Relaxed structures: Pm-3m YPd3(100) on Fm-3m Cu(100)

2 cells of YPd3(100) on 5 of Cu(100), with [01-1] along [01-3]; the film is strained by −2.3% and −2.3% in the plane and +2.3% along its normal. The learned potential PET-MAD placed the film on the substrate, for up to three pairs of terminations. DFT then relaxed up to 6 Å on each side of the interface, with the rest of the substrate held and the rest of the film rigid, and the same atoms of each slab alone.

The interface (35 Cu, 18 Pd and 6 Y atoms), relaxed in r2SCAN+rVV10:
59
Lattice="2.5239 5.0479 0 -5.0479 2.5239 0 0 0 38.4" pbc="T T F"
Cu -2.524 2.523 7.649
Cu 0 2.523 7.649
Cu -2.524 5.047 7.649
Cu 0 5.047 7.649
Cu -2.524 7.57 7.649
Cu -1.263 1.261 9.367
Cu -3.787 3.784 9.367
Cu -1.263 3.784 9.367
Cu 1.261 3.784 9.367
Cu -1.263 6.308 9.367
Cu 0.001 0.001 11.145
Cu -2.523 2.525 11.145
Cu 0.001 2.525 11.145
Cu -2.523 5.049 11.145
Cu 0.001 5.049 11.145
Cu -1.262 1.262 12.899
Cu -3.786 3.786 12.899
Cu -1.262 3.786 12.899
Cu 1.262 3.786 12.899
Cu -1.262 6.31 12.899
Cu -2.52 2.526 14.674
Cu -0.002 2.522 14.674
Cu 0.001 5.048 14.655
Cu -2.525 5.051 14.674
Cu -2.521 7.569 14.674
Cu -1.269 1.241 16.437
Cu -3.784 3.787 16.442
Cu -1.252 3.807 16.438
Cu 1.242 3.794 16.438
Cu -1.239 6.301 16.437
Cu -2.493 2.529 18.16
Cu -0.028 2.519 18.163
Cu -2.526 5.077 18.163
Cu -2.517 7.543 18.161
Cu 0.004 5.048 18.35
Pd -0.882 1.168 20.166
Pd 1.176 3.414 20.165
Pd -1.623 3.872 20.158
Pd -1.167 6.678 20.16
Y -3.771 3.792 22.206
Y 0.007 5.057 22.307
Pd -1.247 2.53 22.498
Pd -2.516 6.321 22.497
Pd -0.613 0.641 24.436
Pd -3.145 1.908 24.434
Pd 0.644 3.156 24.436
Pd -1.889 4.424 24.434
Pd -1.251 2.534 26.518
Y -3.774 3.794 26.511
Y 0.012 5.056 26.511
Pd -2.513 6.32 26.518
Pd -0.619 0.639 28.622
Pd -3.143 1.901 28.624
Pd 0.643 3.163 28.624
Pd -1.881 4.425 28.622
Pd -1.252 2.532 30.523
Pd -2.513 6.318 30.523
Y -3.776 3.795 30.793
Y 0.01 5.057 30.793

The strained slab of Pm-3m YPd3(100) alone (18 Pd and 6 Y atoms), relaxed in r2SCAN+rVV10:
24
Lattice="2.5239 5.0479 0 -5.0479 2.5239 0 0 0 24" pbc="T T F"
Pd -0.614 0.643 6.748
Pd -3.138 1.905 6.748
Pd 0.648 3.167 6.748
Pd -1.876 4.429 6.748
Pd -1.245 2.536 8.794
Y -3.769 3.798 8.789
Y 0.017 5.06 8.789
Pd -2.507 6.322 8.794
Pd -0.614 0.643 10.878
Pd -3.138 1.904 10.878
Pd 0.648 3.166 10.878
Pd -1.876 4.429 10.878
Y -3.768 3.796 12.944
Y 0.018 5.058 12.944
Pd -1.245 2.537 12.951
Pd -2.507 6.322 12.951
Pd -0.613 0.642 15.056
Pd -3.137 1.904 15.057
Pd 0.649 3.166 15.057
Pd -1.875 4.428 15.056
Pd -1.245 2.535 16.956
Pd -2.507 6.32 16.956
Y -3.769 3.798 17.227
Y 0.016 5.06 17.227

The interface (35 Cu, 18 Pd and 6 Y atoms), relaxed in r2SCAN+rVV10:
59
Lattice="2.5239 5.0479 0 -5.0479 2.5239 0 0 0 38.4" pbc="T T F"
Cu -2.524 2.523 7.586
Cu 0 2.523 7.586
Cu -2.524 5.047 7.586
Cu 0 5.047 7.586
Cu -2.524 7.57 7.586
Cu -1.263 1.261 9.304
Cu -3.787 3.784 9.304
Cu -1.263 3.784 9.304
Cu 1.261 3.784 9.304
Cu -1.263 6.308 9.304
Cu 0.001 0.001 11.082
Cu -2.523 2.525 11.082
Cu 0.001 2.525 11.082
Cu -2.523 5.049 11.082
Cu 0.001 5.049 11.082
Cu -1.262 1.262 12.836
Cu -3.786 3.786 12.836
Cu -1.262 3.786 12.836
Cu 1.262 3.786 12.836
Cu -1.262 6.31 12.836
Cu -2.523 2.524 14.64
Cu 0 2.53 14.609
Cu -2.531 5.049 14.608
Cu 0.004 5.049 14.608
Cu -2.525 7.566 14.607
Cu -1.234 1.211 16.369
Cu -3.813 3.834 16.37
Cu -1.215 3.817 16.369
Cu -1.314 6.286 16.37
Cu 1.259 3.788 16.457
Cu -2.52 2.524 17.889
Cu -4.976 2.52 18.229
Cu -0.071 2.527 18.215
Cu -2.535 4.981 18.221
Cu -0.004 5.124 18.223
Pd -0.047 1.285 20.509
Y -2.564 2.563 20.547
Y 1.227 3.805 20.542
Pd -1.29 5.083 20.509
Pd -0.671 3.19 22.574
Pd -3.198 4.446 22.575
Pd 0.597 5.71 22.575
Pd -1.931 6.966 22.576
Pd -0.039 1.293 24.658
Y -2.563 2.554 24.683
Y 1.223 3.817 24.681
Pd -1.301 5.078 24.658
Pd -0.67 3.185 26.734
Pd -3.194 4.448 26.735
Pd 0.592 5.71 26.735
Pd -1.933 6.971 26.734
Pd -0.04 1.295 28.815
Y -2.563 2.555 28.843
Y 1.223 3.817 28.843
Pd -1.302 5.08 28.815
Pd -0.672 3.186 30.848
Pd -3.194 4.448 30.848
Pd 0.592 5.71 30.848
Pd -1.934 6.972 30.848

The strained slab of Pm-3m YPd3(100) alone (18 Pd and 6 Y atoms), relaxed in r2SCAN+rVV10:
24
Lattice="2.5239 5.0479 0 -5.0479 2.5239 0 0 0 24" pbc="T T F"
Y -2.568 2.558 6.844
Y 1.218 3.82 6.844
Pd -0.044 1.296 7.03
Pd -1.306 5.082 7.03
Pd -0.675 3.189 8.949
Pd -3.199 4.451 8.949
Pd 0.587 5.713 8.949
Pd -1.937 6.975 8.949
Pd -0.044 1.296 11.035
Pd -1.306 5.082 11.035
Y -2.568 2.558 11.05
Y 1.218 3.82 11.05
Pd -0.675 3.188 13.112
Pd -3.198 4.451 13.113
Pd 0.588 5.713 13.113
Pd -1.937 6.974 13.112
Pd -0.044 1.298 15.194
Y -2.568 2.558 15.221
Y 1.218 3.82 15.221
Pd -1.306 5.084 15.194
Pd -0.677 3.189 17.226
Pd -3.199 4.451 17.226
Pd 0.587 5.713 17.226
Pd -1.939 6.975 17.226
